Relaxed structures: InP/In0.5625Ga0.4375As on In0.5Al0.5As(110)

Each layer is strained to the substrate's lattice, and an alloy is one quasirandom cell.

Bulk InP, strained in its (110) plane (InP), relaxed in r2SCAN+rVV10:
{"group": "Imm2", "cell": {"a": 4.155, "b": 4.166, "c": 5.876}, "sites": [["In", "2a", 0, 0, 0.0002], ["P", "2b", 0, 0.5, 0.2498]]}

Bulk In0.5625Ga0.4375As, strained in its (110) plane (16 As, 7 Ga and 9 In atoms), relaxed in r2SCAN+rVV10:
32
Lattice="8.3099 0 0 0 11.752 0 0 0 8.3508" pbc="T T T"
As 2.181 4.404 0.937
As 6.215 10.19 0.939
In 4.187 0.053 1.011
In 8.264 0.063 1.003
As 6.127 4.293 1.044
Ga 4.193 5.808 1.008
In 8.273 5.827 1.002
As 2.078 10.309 1.048
As 8.201 1.582 3.13
In 2.127 2.967 3.147
As 4.16 7.114 3.131
As 0.006 7.319 3.137
As 4.259 1.437 3.231
Ga 6.175 2.951 3.151
In 2.144 8.79 3.156
In 6.174 8.786 3.153
As 6.142 4.323 5.218
As 2.185 10.4 5.221
Ga 4.193 0.049 5.261
In 8.273 0.06 5.257
As 2.172 4.434 5.323
Ga 4.195 5.815 5.252
In 8.275 5.833 5.253
As 6.125 10.28 5.33
As 4.156 1.551 7.217
As 0.004 1.695 7.303
Ga 2.133 2.982 7.287
Ga 6.183 2.966 7.288
As 4.261 7.23 7.305
As 8.207 7.435 7.292
In 2.136 8.796 7.287
Ga 6.175 8.786 7.291

A superlattice of the two layers (32 As, 14 Ga, 50 In and 32 P atoms), relaxed in r2SCAN:
128
Lattice="8.3099 0 0 0 11.752 0 0 0 33.3658" pbc="T T T"
P 6.225 4.315 0.94
P 6.219 10.219 0.949
P 2.083 4.346 0.957
In 4.169 5.816 0.997
In 8.293 5.814 1.022
In 4.168 11.733 1.038
In 8.289 11.733 1.028
P 2.08 10.292 1.069
P 4.158 1.435 3.118
P 8.302 1.422 3.124
In 2.072 2.895 3.068
In 6.234 2.898 3.074
P 4.154 7.291 3.08
P 8.308 7.283 3.104
In 2.072 8.764 3.105
In 6.234 8.765 3.058
P 2.076 4.361 5.157
P 6.23 4.365 5.162
In 4.153 5.836 5.177
In 8.308 5.833 5.191
P 2.076 10.229 5.189
P 6.23 10.226 5.154
In 4.154 11.703 5.185
In 8.307 11.702 5.197
In 2.078 2.896 7.245
In 6.228 8.768 7.248
P 4.154 1.424 7.26
P 8.307 1.426 7.269
In 6.229 2.899 7.252
P 4.153 7.291 7.273
P 8.308 7.3 7.267
In 2.078 8.767 7.271
P 2.076 4.359 9.332
P 6.231 4.355 9.346
In 8.307 5.829 9.343
P 2.077 10.241 9.347
P 6.229 10.237 9.331
In 4.155 11.711 9.342
In 8.307 11.709 9.349
In 4.155 5.832 9.368
P 4.154 1.417 11.428
P 8.309 1.412 11.44
In 2.077 2.888 11.411
In 6.231 2.889 11.434
P 8.308 7.307 11.414
In 2.079 8.772 11.425
In 6.229 8.774 11.416
P 4.154 7.298 11.462
P 2.077 4.374 13.475
P 6.231 4.376 13.507
In 0 5.833 13.486
P 2.083 10.216 13.521
P 6.226 10.223 13.511
In 0.001 11.695 13.527
In 4.153 11.697 13.508
In 4.153 5.837 13.563
P 4.157 1.456 15.555
P 8.307 1.478 15.565
In 2.089 2.923 15.557
In 6.219 2.929 15.598
P 8.306 7.291 15.565
In 2.097 8.727 15.593
In 6.214 8.724 15.572
P 4.161 7.215 15.731
In 4.173 0.075 17.676
In 8.284 0.081 17.676
As 2.172 4.458 17.688
Ga 4.168 5.87 17.717
In 8.287 5.888 17.68
As 2.078 10.299 17.682
As 6.226 10.251 17.691
As 6.129 4.387 17.807
As 8.205 1.627 19.792
As 4.158 7.167 19.839
As 0.007 7.381 19.817
In 2.149 8.843 19.837
As 4.256 1.473 19.902
In 2.129 3.005 19.87
Ga 6.173 2.998 19.863
In 6.171 8.835 19.881
Ga 4.193 0.099 21.948
In 8.274 0.106 21.927
As 6.143 4.363 21.927
Ga 4.196 5.858 21.947
In 8.277 5.877 21.929
As 2.185 10.451 21.903
As 2.173 4.479 22.035
As 6.125 10.334 22.044
As 4.157 1.594 23.912
As 0.005 1.731 23.985
Ga 2.132 3.022 23.994
Ga 6.186 3.006 23.99
As 4.261 7.28 23.989
As 8.208 7.477 23.977
In 2.134 8.843 23.971
Ga 6.178 8.832 23.995
In 8.266 0.105 26.041
As 2.183 4.448 25.992
Ga 4.194 5.853 26.032
In 8.278 5.875 26.047
As 6.216 10.232 25.998
In 4.186 0.095 26.06
As 6.131 4.343 26.086
As 2.079 10.348 26.091
As 4.163 7.155 28.145
As 8.204 1.637 28.162
In 2.128 3.018 28.21
Ga 6.178 3.004 28.19
As 0.011 7.357 28.194
In 2.149 8.833 28.205
In 6.18 8.827 28.212
As 4.262 1.491 28.275
Ga 4.198 0.112 30.313
In 8.277 0.116 30.282
As 6.147 4.357 30.266
Ga 4.199 5.859 30.253
In 8.278 5.879 30.32
As 2.185 10.465 30.257
As 2.175 4.469 30.404
As 6.136 10.343 30.375
As 4.257 7.357 32.223
As 4.159 1.573 32.301
Ga 6.203 2.988 32.334
In 2.117 8.88 32.334
As 0.007 1.682 32.374
Ga 2.119 3.003 32.373
As 8.208 7.487 32.365
Ga 6.189 8.878 32.357
